Relaxed point defects in TlGa3Mo3O11 (P63mc)

Each is one defect in a periodic cell, named by the atoms that it adds and removes. Nearby atoms may have rearranged, and its site needn't be the most stable one. Unless it was free, the lattice is the bulk crystal's, which may come from another functional.

One interstitial Mo atom (Ga18Mo19O66Tl6, charge +3, atomic moments summing to 2.8 μB), loosely relaxed in r2SCAN:
109
Lattice="8.5414 4.9314 0 0 9.8628 0 0 0 14.3571" pbc="T T T"
O 2.83 1.646 0.979
O 5.669 6.566 0.979
O 8.469 11.534 0.969
O 7.157 4.156 1.124
O 5.661 11.427 1.124
O 1.405 4.115 1.163
O 4.293 4.08 1.152
O 2.82 6.564 1.162
O 8.533 6.631 1.176
O 1.399 9.043 1.158
O 4.205 8.997 1.176
O 7.091 9.038 1.158
Ga 0.071 0.129 2.227
Ga 2.893 4.887 2.227
Ga 5.606 9.714 2.227
Mo 7.048 12.354 2.326
O 7.062 10.678 3.529
O 8.506 13.177 3.53
Tl 0.022 3.252 3.603
O 2.924 3.408 3.598
O 1.689 5.584 3.61
O 4.189 5.6 3.599
O 7.296 5.609 3.585
Tl 2.874 8.193 3.603
O 5.767 8.394 3.611
O 1.293 10.511 3.612
O 4.472 10.577 3.584
Ga 5.733 6.572 3.681
Ga 2.856 11.447 3.678
Ga 0.207 6.436 3.978
Tl 5.342 3.474 4.083
Ga 2.827 4.924 5.028
Ga 8.519 4.949 5.013
Ga 5.655 9.848 5.012
O 5.693 6.56 5.697
O 2.846 11.49 5.696
O 8.527 11.499 5.779
O 4.291 4.081 6.048
O 1.394 4.109 6.088
O 2.819 6.574 6.089
O 8.524 6.594 6.065
O 1.39 9.013 6.075
O 4.232 9.021 6.065
O 7.112 9.059 6.075
O 5.683 11.514 6.092
O 7.09 13.953 6.091
Mo 1.55 2.374 7.129
Mo 4.399 7.309 7.129
Mo 6.957 7.324 7.132
Mo 2.817 10.014 7.131
Mo 5.7 5.121 7.177
Mo 1.265 7.309 7.188
Mo 8.525 10.021 7.187
Mo 4.096 12.204 7.177
Mo 7.249 12.237 7.194
O 2.832 8.211 8.198
O 8.527 8.212 8.198
O 1.403 0.819 8.335
O 2.827 3.279 8.334
O 5.678 3.281 8.297
O 4.253 5.751 8.336
O 5.673 8.215 8.335
O 1.41 5.745 8.384
O 7.111 5.777 8.352
O 4.234 10.654 8.352
O 7.102 10.672 8.382
O 8.531 13.15 8.382
Ga 2.823 4.928 9.458
Ga 8.537 4.949 9.462
Ga 5.669 9.836 9.46
Ga 5.676 3.286 10.531
O 4.099 4.193 10.712
O 7.242 4.206 10.726
O 5.661 11.331 10.724
Tl 2.837 1.646 10.785
O 1.552 4.193 10.764
O 2.825 6.4 10.763
O 8.522 6.411 10.762
Tl 5.674 6.56 10.787
Ga 2.823 8.213 10.829
Ga 8.523 8.224 10.831
O 1.266 9.145 10.758
O 4.394 9.119 10.762
O 6.938 9.103 10.757
Tl 8.519 11.509 10.784
Ga 2.82 4.931 12.107
Ga 8.525 4.956 12.105
Ga 5.657 9.845 12.104
O 5.601 3.327 12.798
O 2.825 8.21 12.866
O 8.525 8.221 12.867
O 2.836 3.297 13.24
O 4.243 5.736 13.239
O 7.092 10.665 13.176
O 8.533 13.164 13.177
O 1.407 0.834 13.256
O 1.389 5.758 13.252
O 7.108 5.758 13.26
O 5.663 8.207 13.257
O 4.251 10.668 13.259
Mo 6.958 12.406 14.103
Mo 4.376 2.547 14.247
Mo 5.662 4.777 14.247
Mo 1.265 2.564 14.291
Mo 1.552 7.485 14.287
Mo 4.093 7.462 14.291
Mo 7.231 7.489 14.291
Mo 2.811 9.696 14.29
Mo 8.517 9.685 14.287

O in place of one Ga atom (Ga17Mo18O67Tl6, charge +1, atomic moments summing to 1.8 μB), loosely relaxed in r2SCAN:
108
Lattice="8.5414 4.9314 0 0 9.8628 0 0 0 14.3571" pbc="T T T"
O 2.826 1.635 0.99
O 5.688 6.57 1.014
O 8.525 11.491 0.997
O 1.407 4.098 1.152
O 4.254 4.116 1.162
O 8.533 6.55 1.166
O 2.856 6.565 1.162
O 1.409 9.01 1.168
O 4.265 9.046 1.154
O 7.095 9.041 1.163
O 5.654 11.507 1.17
O 7.113 13.956 1.161
Ga 2.829 4.922 2.269
Ga 5.673 9.863 2.274
Ga 8.531 14.773 2.273
Tl 5.681 3.287 3.602
O 2.841 3.456 3.582
O 1.565 5.664 3.578
O 4.113 5.657 3.583
O 7.257 5.659 3.578
Tl 2.836 8.211 3.603
Tl 8.53 8.214 3.605
O 5.681 8.389 3.58
O 1.266 10.584 3.58
O 4.401 10.592 3.586
O 6.952 10.597 3.578
O 8.532 13.314 3.586
Ga 2.831 1.641 3.665
Ga 5.685 6.572 3.654
Ga 8.529 11.498 3.659
Ga 2.847 4.931 4.956
Ga 5.677 9.865 4.953
Ga 8.536 14.786 4.952
O 2.828 1.648 5.693
O 5.697 6.58 5.682
O 8.534 11.495 5.682
O 1.412 4.107 6.064
O 4.263 4.119 6.092
O 7.116 4.108 6.079
O 2.855 6.571 6.087
O 8.536 6.568 6.063
O 1.414 9.03 6.082
O 4.263 9.047 6.089
O 7.105 9.047 6.064
O 5.669 11.512 6.075
Mo 1.552 2.383 7.124
Mo 4.101 2.398 7.131
Mo 5.715 5.104 7.12
Mo 1.281 7.293 7.116
Mo 4.433 7.335 7.121
Mo 6.975 7.319 7.108
Mo 2.817 10.037 7.131
Mo 8.531 10.022 7.116
Mo 7.243 12.225 7.111
O 8.522 8.218 8.1
O 5.68 3.292 8.174
O 2.843 8.212 8.18
O 4.228 10.7 8.349
O 7.1 10.685 8.344
O 8.531 13.099 8.335
O 1.401 0.813 8.359
O 2.82 3.315 8.358
O 1.426 5.741 8.351
O 4.33 5.787 8.352
O 7.122 5.764 8.361
O 5.717 8.222 8.365
Ga 2.965 5.031 9.357
Ga 5.606 9.914 9.413
Ga 8.508 14.66 9.412
O 0.894 3.3 10.427
O 1.301 4.46 10.722
O 7.203 13.933 10.737
O 0.011 1.176 10.819
Ga 5.575 3.335 10.849
O 3.918 4.103 10.772
O 2.81 6.34 10.775
Ga 2.864 8.151 10.842
O 1.231 8.951 10.753
O 4.429 9.041 10.754
O 6.897 9.367 10.784
Tl 2.779 11.431 10.804
O 5.508 11.379 10.756
Tl 8.388 11.491 10.792
Tl 6.98 7.363 10.934
Ga 2.956 5.016 12.227
Ga 5.597 9.928 12.167
Ga 8.524 14.641 12.189
O 5.66 3.29 12.87
O 2.838 8.198 12.87
O 8.505 8.195 12.894
O 2.817 3.302 13.225
O 1.428 5.733 13.234
O 7.098 5.745 13.222
O 5.702 8.199 13.2
O 1.403 10.646 13.246
O 4.324 5.78 13.259
O 4.212 10.7 13.251
O 7.08 10.683 13.25
O 8.526 13.072 13.256
Mo 1.249 2.542 14.292
Mo 4.388 2.563 14.311
Mo 5.7 4.754 14.32
Mo 1.574 7.451 14.317
Mo 4.128 7.493 14.31
Mo 7.267 7.478 14.341
Mo 2.816 9.678 14.309
Mo 8.523 9.672 14.297
Mo 6.936 12.387 14.311

O in place of one Ga atom (Ga17Mo18O67Tl6, charge +3), loosely relaxed in r2SCAN:
108
Lattice="8.5414 4.9314 0 0 9.8628 0 0 0 14.3571" pbc="T T T"
O 2.807 1.701 0.982
O 1.387 4.107 0.983
O 0.023 6.575 1.026
O 5.732 6.62 1.003
O 8.534 6.595 1.149
O 5.68 11.516 1.142
O 4.269 4.145 1.165
O 7.105 4.126 1.195
O 2.862 6.6 1.181
O 1.414 9.066 1.166
O 4.262 9.076 1.187
O 7.081 9.092 1.152
Ga 2.831 4.954 2.265
Ga 8.536 4.951 2.308
Ga 5.67 9.901 2.317
O 2.811 3.484 3.544
O 1.256 0.759 3.594
Tl 5.679 3.32 3.633
O 1.543 5.672 3.55
O 4.105 5.685 3.582
O 7.254 5.696 3.587
Tl 2.83 8.241 3.63
Tl 8.514 8.237 3.623
O 5.683 8.419 3.594
O 4.398 10.637 3.597
O 6.951 10.628 3.598
O 8.531 13.342 3.596
Ga 2.821 1.672 3.713
Ga 5.675 6.6 3.699
Ga 8.525 11.53 3.724
Ga 2.83 4.956 4.947
Ga 8.524 4.956 4.976
Ga 5.68 9.891 4.978
O 2.807 1.687 5.692
O 5.703 6.606 5.688
O 8.533 11.517 5.706
O 1.407 4.135 6.081
O 4.253 4.133 6.074
O 7.106 4.116 6.078
O 2.835 6.6 6.069
O 8.529 6.607 6.094
O 1.403 9.056 6.086
O 4.247 9.081 6.079
O 7.107 9.068 6.09
O 5.675 11.52 6.105
Mo 1.551 2.416 7.144
Mo 4.102 2.431 7.114
Mo 5.709 5.122 7.114
Mo 1.279 7.297 7.145
Mo 6.965 7.34 7.136
Mo 4.409 7.353 7.103
Mo 2.793 10.047 7.107
Mo 8.53 10.045 7.133
Mo 7.246 12.248 7.142
O 5.686 3.312 8.179
O 2.832 8.237 8.172
O 8.52 8.262 8.203
O 4.305 5.808 8.32
O 0.005 8.204 8.332
O 5.663 8.245 8.346
O 1.408 0.845 8.37
O 2.863 3.303 8.375
O 1.419 5.747 8.38
O 7.104 5.768 8.358
O 4.184 10.731 8.357
O 7.102 10.707 8.393
Ga 5.574 9.923 9.334
Ga 3.007 5.014 9.408
Ga 8.526 14.697 9.38
Tl 0.053 4.336 10.52
O 4.202 9.276 10.744
Tl 2.965 11.329 10.669
O 0.937 2.177 10.792
O 1.975 4.172 10.771
O 4.314 4.381 10.774
O 8.399 6.245 10.799
O 2.864 6.429 10.777
Tl 5.716 6.652 10.758
Ga 2.74 8.176 10.836
O 6.662 9.236 10.754
O 1.341 9.294 10.781
O 5.282 11.425 10.752
Ga 5.758 13.179 10.825
O 7.358 13.951 10.756
Ga 2.952 5.032 12.183
Ga 5.52 9.896 12.16
Ga 8.499 14.646 12.16
O 5.734 3.335 12.895
O 2.856 8.239 12.899
O 0.123 3.458 12.957
O 2.884 3.295 13.239
O 4.197 10.729 13.247
O 7.085 10.676 13.196
O 1.392 0.863 13.255
O 1.412 5.801 13.268
O 4.313 5.807 13.287
O 7.133 5.79 13.276
O 5.701 8.253 13.256
O 8.536 13.126 13.297
Mo 1.304 2.478 14.257
Mo 4.421 2.612 14.311
Mo 5.715 4.802 14.325
Mo 1.599 7.492 14.328
Mo 4.14 7.517 14.328
Mo 7.259 7.513 14.333
Mo 2.855 9.691 14.342
Mo 8.413 9.855 14.278
Mo 6.969 12.456 14.341

O in place of one Ga atom (Ga17Mo18O67Tl6, charge -1), loosely relaxed in r2SCAN:
108
Lattice="8.5414 4.9314 0 0 9.8628 0 0 0 14.3571" pbc="T T T"
Mo 1.268 2.553 0.005
Mo 0.004 4.744 0.011
Mo 7.274 7.483 0.008
O 5.673 6.557 1.044
O 2.867 11.49 1.032
O 0 6.584 1.06
O 0 1.626 1.209
O 1.436 4.105 1.22
O 4.284 4.098 1.186
O 2.855 6.58 1.194
O 1.427 9.031 1.186
O 4.254 9.036 1.185
O 7.106 9.036 1.215
O 5.685 11.505 1.195
O 7.113 13.956 1.191
Ga 2.866 4.927 2.27
Ga 0.001 9.839 2.272
Ga 5.673 9.861 2.271
Ga 2.841 1.639 3.649
O 2.86 3.453 3.583
O 1.578 5.665 3.576
O 4.125 5.656 3.579
O 7.264 5.655 3.575
Ga 5.694 6.571 3.601
Tl 2.841 8.212 3.617
Tl 8.538 8.214 3.632
O 0.003 8.382 3.583
O 5.682 8.386 3.576
O 1.276 10.583 3.585
O 4.413 10.592 3.586
O 6.96 10.593 3.578
Ga 8.538 11.495 3.607
Tl 5.694 13.143 3.618
Ga 2.854 4.926 4.955
Ga 5.682 9.859 4.957
Ga 8.54 14.779 4.959
O 5.683 6.566 5.664
O 2.852 11.494 5.679
O 8.54 11.506 5.663
O 1.428 4.099 6.028
O 2.846 6.575 6.05
O 8.54 6.565 6.038
O 7.106 9.033 6.031
O 4.274 4.099 6.058
O 1.421 9.038 6.071
O 4.256 9.038 6.062
O 5.689 11.505 6.057
O 7.114 13.961 6.058
Mo 1.569 2.381 7.096
Mo 5.689 5.093 7.106
Mo 1.274 7.299 7.109
Mo 4.415 7.306 7.106
Mo 6.966 7.312 7.087
Mo 2.839 10.03 7.125
Mo 8.54 10.025 7.088
Mo 4.119 12.234 7.12
Mo 7.263 12.226 7.108
O 8.538 8.218 8.024
O 2.837 8.215 8.164
O 5.7 13.143 8.16
O 1.402 0.833 8.34
O 2.848 3.29 8.323
O 1.425 5.737 8.313
O 7.121 5.749 8.315
O 4.276 5.752 8.326
O 5.693 8.21 8.322
O 4.263 10.681 8.34
O 7.116 10.661 8.316
O 8.54 13.112 8.343
Ga 8.521 14.726 9.386
Ga 2.893 4.944 9.462
Ga 5.664 9.853 9.456
O 8.496 7.849 10.599
O 8.368 6.534 10.713
Tl 2.78 1.839 10.799
O 1.74 4.275 10.795
O 4.261 4.273 10.755
O 7.305 4.279 10.784
Tl 0.019 6.105 10.779
O 2.946 6.479 10.753
Tl 5.7 6.699 10.795
O 6.866 9.137 10.778
O 4.347 9.166 10.765
O 1.247 9.283 10.78
O 5.677 11.351 10.766
Ga 2.773 8.276 10.859
Ga 5.776 13.154 10.863
Ga 2.88 4.937 12.144
Ga 5.676 9.847 12.144
Ga 8.526 14.716 12.219
O 2.826 8.219 12.881
O 5.714 13.141 12.882
O 0.001 3.289 12.989
O 1.405 0.819 13.274
O 2.859 3.283 13.293
O 1.433 5.747 13.306
O 4.281 5.75 13.271
O 7.126 5.741 13.286
O 5.687 8.21 13.288
O 4.265 10.677 13.271
O 7.112 10.67 13.3
O 8.54 13.111 13.285
Mo 5.7 4.75 14.326
Mo 1.572 7.462 14.334
Mo 4.124 7.478 14.317
Mo 2.842 9.691 14.32
Mo 4.417 12.403 14.317
Mo 6.967 12.391 14.333

O in place of one Ga atom (Ga17Mo18O67Tl6, charge -3), loosely relaxed in r2SCAN:
108
Lattice="8.5414 4.9314 0 0 9.8628 0 0 0 14.3571" pbc="T T T"
O 2.882 1.669 0.921
O 0.005 6.569 0.882
O 5.686 6.59 0.894
O 1.426 9.101 1.049
O 0.043 1.628 1.065
O 1.442 4.124 1.144
O 4.282 4.128 1.134
O 7.115 4.117 1.097
O 4.29 9.06 1.144
O 5.713 11.521 1.137
O 2.845 6.594 1.152
O 7.128 9.043 1.151
Ga 2.836 4.958 2.281
Ga 5.714 9.861 2.281
Ga 0.012 0.019 2.404
O 0.205 8.18 3.107
O 7.178 5.942 3.159
Tl 5.78 3.351 3.404
O 1.4 10.663 3.385
O 2.914 3.489 3.608
O 1.587 5.642 3.647
O 4.109 5.676 3.617
O 5.684 8.432 3.641
O 6.975 10.593 3.623
O 4.478 10.651 3.611
Ga 2.901 1.68 3.651
Ga 0.002 6.55 3.73
Ga 5.648 6.612 3.708
Tl 8.534 7.98 3.672
Tl 2.635 8.351 3.665
Ga 2.865 4.935 4.977
Ga 5.711 9.882 4.979
O 7.416 13.991 4.984
O 5.712 6.552 5.74
O 2.839 11.5 5.72
O 8.535 11.517 5.756
O 1.448 4.13 6.144
O 4.281 4.112 6.141
O 2.87 6.557 6.15
O 4.307 9.046 6.142
O 5.707 11.511 6.144
O 8.537 6.756 6.179
O 1.581 8.941 6.181
O 7.117 9.066 6.156
O 7.021 13.907 6.317
Mo 1.563 2.367 7.172
Mo 0.024 5.075 7.173
Mo 5.658 5.126 7.236
Mo 1.287 7.329 7.193
Mo 4.413 7.332 7.162
Mo 6.991 7.307 7.189
Mo 2.836 10.026 7.172
Mo 4.132 12.247 7.175
Mo 7.264 12.188 7.249
O 2.859 8.226 8.348
O 0.013 3.281 8.357
O 2.853 3.276 8.382
O 1.433 5.755 8.392
O 4.261 5.801 8.424
O 7.108 5.774 8.425
O 0.015 8.194 8.427
O 5.701 8.215 8.39
O 7.163 10.639 8.43
O 1.429 10.682 8.389
O 4.269 10.689 8.38
O 5.689 13.146 8.371
Ga 2.842 4.926 9.459
Ga 0.004 9.863 9.465
Ga 5.687 9.851 9.459
Ga 0.004 3.29 10.516
Ga 2.854 8.219 10.525
Ga 5.698 13.15 10.591
O 0.011 1.481 10.734
O 1.57 4.195 10.738
O 4.127 4.204 10.739
O 7.271 4.201 10.743
O 2.833 6.411 10.741
O 1.291 9.133 10.734
O 4.416 9.129 10.74
O 6.97 9.108 10.742
O 5.705 11.332 10.736
Tl 2.857 1.649 10.869
Tl 0.012 6.575 10.888
Tl 5.703 6.583 10.885
Ga 0.02 0.018 12.137
Ga 2.85 4.949 12.135
Ga 5.71 9.863 12.136
O 0.013 3.298 12.84
O 5.704 3.3 12.813
O 2.863 8.231 12.837
O 1.466 0.853 13.165
O 2.871 3.303 13.194
O 1.429 5.758 13.211
O 4.268 5.78 13.198
O 7.125 5.773 13.184
O 0.015 8.221 13.177
O 5.699 8.227 13.21
O 4.295 10.706 13.195
O 7.135 10.677 13.199
Mo 6.972 12.432 14.25
Mo 1.287 2.574 14.261
Mo 4.445 2.573 14.259
Mo 0.01 4.757 14.269
Mo 5.704 4.762 14.253
Mo 1.592 7.509 14.268
Mo 4.122 7.5 14.268
Mo 7.294 7.493 14.272
Mo 2.874 9.7 14.259

O in place of one Ga atom (Ga17Mo18O67Tl6, charge -5), loosely relaxed in r2SCAN:
108
Lattice="8.5414 4.9314 0 0 9.8628 0 0 0 14.3571" pbc="T T T"
O 2.864 1.662 0.91
O 5.677 6.593 0.91
O 8.54 11.509 0.917
O 1.427 4.113 1.146
O 4.267 4.131 1.125
O 7.12 4.13 1.098
O 2.844 6.588 1.136
O 8.541 6.569 1.095
O 7.111 9.044 1.144
O 1.418 9.063 1.095
O 4.273 9.062 1.127
O 5.695 11.52 1.137
Ga 2.841 4.951 2.272
Ga 5.698 9.884 2.272
Ga 0 0.029 2.419
O 7.136 5.762 3.349
O 1.404 0.827 3.35
O 0.004 8.289 3.366
Tl 5.874 3.431 3.599
O 2.862 3.506 3.583
O 1.568 5.662 3.594
O 4.087 5.69 3.596
Tl 2.669 8.358 3.596
O 5.684 8.437 3.583
O 4.453 10.624 3.596
O 6.974 10.59 3.595
Ga 2.908 1.701 3.676
Ga 5.628 6.633 3.676
Tl 8.537 7.985 3.711
Ga 8.54 11.488 3.712
Ga 2.815 4.966 4.985
Ga 5.729 9.899 4.986
O 2.841 1.667 5.678
O 5.7 6.6 5.677
O 0.001 6.655 5.701
O 6.593 4.024 5.948
O 1.952 8.954 5.946
O 0 1.823 6.133
O 1.401 4.131 6.087
O 2.868 6.582 6.121
O 7.141 9.062 6.092
O 5.676 11.515 6.119
O 4.104 4.129 6.164
O 4.439 9.061 6.162
O 0.002 8.906 7.009
Mo 1.562 2.382 7.143
Mo 4.126 2.407 7.127
Mo 0 5.137 7.132
Mo 5.688 5.112 7.118
Mo 4.417 7.341 7.128
Mo 6.978 7.313 7.146
Mo 2.851 10.041 7.118
Mo 1.245 7.396 7.184
Mo 7.299 12.328 7.182
O -0.001 3.3 8.329
O 5.698 3.321 8.347
O 1.43 5.739 8.343
O 2.844 8.25 8.345
O 7.106 10.675 8.339
O 2.832 3.262 8.387
O 4.276 5.785 8.382
O 7.098 5.754 8.351
O 5.711 8.194 8.389
O 1.444 10.684 8.35
O 4.265 10.714 8.379
O 0 7.789 8.84
Ga 0 9.704 9.314
Ga 2.845 4.945 9.399
Ga 5.698 9.877 9.399
Ga 0.001 3.278 10.369
Ga 5.698 3.29 10.396
Ga 2.847 8.22 10.39
O 1.569 4.178 10.712
O 4.132 4.198 10.711
O 7.24 4.223 10.719
O 2.834 6.417 10.715
O 8.538 6.402 10.658
O 4.408 9.132 10.71
O 6.973 9.108 10.71
O 1.304 9.154 10.717
O 5.7 11.349 10.717
Tl 2.831 1.639 10.812
Tl 5.714 6.573 10.815
Tl 0.001 6.518 10.949
Ga -0.001 0.032 12.052
Ga 2.846 4.935 12.092
Ga 5.693 9.866 12.092
O 5.698 3.298 12.835
O 2.842 8.229 12.836
O 8.54 8.231 12.847
O 1.427 0.843 13.179
O 2.854 3.302 13.202
O 1.44 5.74 13.235
O 4.261 5.771 13.194
O 7.115 5.773 13.182
O 0 8.24 13.194
O 5.687 8.233 13.201
O 4.281 10.7 13.198
O 7.102 10.673 13.232
Mo 1.266 2.564 14.267
Mo 4.431 2.569 14.261
Mo 0 4.761 14.275
Mo 5.698 4.765 14.256
Mo 1.572 7.503 14.263
Mo 4.11 7.5 14.26
Mo 7.274 7.494 14.268
Mo 2.844 9.697 14.257
Mo 6.967 12.436 14.261

O in place of one Ga atom (Ga17Mo18O67Tl6, charge +2, atomic moments summing to 0.9 μB), loosely relaxed in r2SCAN:
108
Lattice="8.5414 4.9314 0 0 9.8628 0 0 0 14.3571" pbc="T T T"
O 2.807 1.678 0.985
O 5.712 6.609 1.008
O 8.525 11.517 1.011
O 1.409 4.129 1.081
O 7.099 9.072 1.147
O 5.667 11.519 1.149
O 4.26 4.14 1.169
O 7.107 4.121 1.189
O 2.847 6.597 1.184
O 8.534 6.597 1.156
O 1.408 9.057 1.177
O 4.254 9.079 1.182
Ga 2.831 4.954 2.272
Ga 8.53 4.951 2.295
Ga 5.676 9.896 2.292
O 1.258 0.758 3.589
Tl 5.68 3.317 3.619
O 2.824 3.486 3.566
O 1.55 5.681 3.568
O 4.11 5.688 3.583
O 7.256 5.694 3.586
Tl 2.83 8.243 3.62
Tl 8.521 8.24 3.62
O 5.684 8.421 3.584
O 4.403 10.635 3.59
O 6.953 10.624 3.586
O 8.531 13.344 3.594
Ga 2.825 1.671 3.686
Ga 5.68 6.602 3.675
Ga 8.525 11.531 3.689
Ga 2.832 4.957 4.951
Ga 8.527 4.958 4.968
Ga 5.682 9.892 4.964
O 2.811 1.686 5.688
O 5.706 6.611 5.682
O 8.53 11.517 5.698
O 1.407 4.138 6.084
O 4.256 4.138 6.073
O 7.111 4.119 6.076
O 2.838 6.601 6.068
O 8.53 6.609 6.091
O 1.405 9.058 6.078
O 4.252 9.082 6.072
O 7.107 9.072 6.088
O 5.678 11.522 6.098
Mo 1.554 2.416 7.142
Mo 4.103 2.433 7.111
Mo 5.712 5.127 7.109
Mo 1.277 7.303 7.137
Mo 6.967 7.344 7.133
Mo 4.413 7.358 7.099
Mo 2.796 10.05 7.104
Mo 8.529 10.048 7.133
Mo 7.247 12.249 7.136
O 5.689 3.316 8.168
O 2.835 8.24 8.154
O 8.521 8.265 8.199
O 4.307 5.811 8.316
O 0.004 8.206 8.33
O 5.664 8.252 8.345
O 1.406 0.839 8.356
O 2.863 3.31 8.365
O 1.424 5.755 8.371
O 7.107 5.77 8.355
O 4.188 10.734 8.35
O 7.101 10.711 8.392
Ga 5.567 9.933 9.347
Ga 3.004 5.017 9.403
Ga 8.532 14.696 9.387
Tl 0.049 4.328 10.573
O 0.974 2.175 10.743
O 1.967 4.191 10.765
O 4.304 4.368 10.762
O 8.428 6.254 10.787
O 2.892 6.435 10.772
Tl 5.723 6.651 10.777
O 6.65 9.234 10.758
O 1.345 9.285 10.778
O 4.203 9.29 10.757
Tl 2.99 11.306 10.765
O 5.303 11.429 10.757
Ga 5.763 13.187 10.845
O 7.358 13.975 10.768
Ga 2.75 8.178 10.885
Ga 2.962 5.027 12.18
Ga 5.579 9.916 12.211
Ga 8.519 14.673 12.182
O 5.704 3.324 12.886
O 0.007 3.403 12.904
O 2.835 8.236 12.901
O 2.859 3.304 13.231
O 4.186 10.734 13.231
O 7.092 10.703 13.231
O 1.401 0.85 13.254
O 1.422 5.774 13.256
O 4.309 5.81 13.282
O 7.123 5.777 13.266
O 5.678 8.251 13.26
O 8.537 13.13 13.291
Mo 1.272 2.527 14.271
Mo 4.403 2.603 14.313
Mo 5.707 4.79 14.328
Mo 1.575 7.485 14.328
Mo 4.124 7.516 14.333
Mo 7.259 7.497 14.32
Mo 2.83 9.699 14.339
Mo 8.498 9.781 14.303
Mo 6.951 12.443 14.326

O in place of one Ga atom (Ga17Mo18O67Tl6, charge -2, atomic moments summing to 0.9 μB), loosely relaxed in r2SCAN:
108
Lattice="8.5414 4.9314 0 0 9.8628 0 0 0 14.3571" pbc="T T T"
Mo 8.532 9.689 0.01
O 2.847 1.645 1.021
O 5.667 6.574 1.06
O 8.532 11.527 1.128
O 1.424 4.106 1.205
O 4.266 4.109 1.196
O 7.096 4.112 1.212
O 2.849 6.595 1.213
O 8.536 6.578 1.193
O 7.1 9.041 1.213
O 1.423 9.055 1.198
O 4.245 9.053 1.194
O 5.667 11.52 1.206
Ga 2.849 4.928 2.266
Ga 8.535 4.944 2.267
Ga 5.665 9.867 2.268
Ga 8.53 11.507 3.441
O 1.266 0.736 3.585
Tl 5.689 3.287 3.64
O 2.845 3.458 3.581
O 1.564 5.666 3.557
O 4.115 5.659 3.579
O 7.26 5.671 3.575
Ga 5.684 6.576 3.593
Tl 2.829 8.214 3.639
Tl 8.529 8.224 3.646
O 5.675 8.393 3.574
O 4.404 10.598 3.587
O 6.954 10.6 3.559
O 8.538 13.325 3.56
Ga 2.835 1.645 3.656
Ga 2.837 4.927 4.957
Ga 5.681 9.863 4.958
Ga 8.533 14.782 4.96
O 8.533 11.501 5.643
O 2.837 1.641 5.675
O 5.683 6.57 5.659
O 1.418 4.094 6.027
O 4.264 4.098 6.048
O 2.842 6.575 6.032
O 8.535 6.57 6.037
O 1.419 9.04 6.049
O 7.1 9.032 6.026
O 5.679 11.506 6.043
O 7.106 13.962 6.038
O 4.251 9.04 6.05
Mo 1.563 2.377 7.11
Mo 4.106 2.375 7.117
Mo 5.686 5.099 7.1
Mo 1.258 7.291 7.089
Mo 4.415 7.306 7.1
Mo 6.96 7.311 7.094
Mo 2.83 10.036 7.117
Mo 8.531 10.033 7.081
Mo 7.267 12.221 7.09
O 8.526 8.221 8.049
O 2.833 8.215 8.134
O 5.693 13.144 8.134
O 1.397 0.814 8.337
O 2.843 3.289 8.335
O 1.422 5.745 8.304
O 7.116 5.735 8.312
O 4.272 5.752 8.316
O 5.684 8.212 8.326
O 4.261 10.68 8.331
O 7.112 10.674 8.316
O 8.539 13.109 8.323
Ga 8.524 14.682 9.415
Ga 2.897 4.98 9.485
Ga 5.67 9.879 9.482
O 0.632 2.403 10.662
Tl 2.848 1.815 10.775
O 4.231 4.247 10.764
O 1.735 4.375 10.811
Tl 0.003 5.991 10.751
O 8.307 6.265 10.762
O 3.009 6.505 10.757
Tl 5.832 6.824 10.759
O 1.286 9.239 10.778
O 4.316 9.215 10.771
O 6.839 9.181 10.805
O 5.588 11.388 10.769
O 7.33 13.992 10.787
Ga 2.792 8.261 10.863
Ga 5.75 13.17 10.878
Ga 2.89 4.985 12.127
Ga 5.675 9.882 12.128
Ga 8.524 14.71 12.185
O 2.818 8.223 12.9
O 5.705 13.155 12.904
O 8.512 8.249 12.961
O 1.4 0.823 13.27
O 2.853 3.298 13.286
O 7.113 5.742 13.303
O 1.423 5.771 13.329
O 4.27 5.764 13.299
O 5.671 8.227 13.301
O 4.26 10.691 13.284
O 7.105 10.698 13.321
O 8.533 13.13 13.319
Mo 1.257 2.568 14.329
Mo 4.404 2.557 14.325
Mo 5.692 4.767 14.338
Mo 4.112 7.493 14.331
Mo 2.83 9.705 14.324
Mo 1.565 7.478 14.353
Mo 7.26 7.497 14.353
Mo 6.956 12.412 14.355
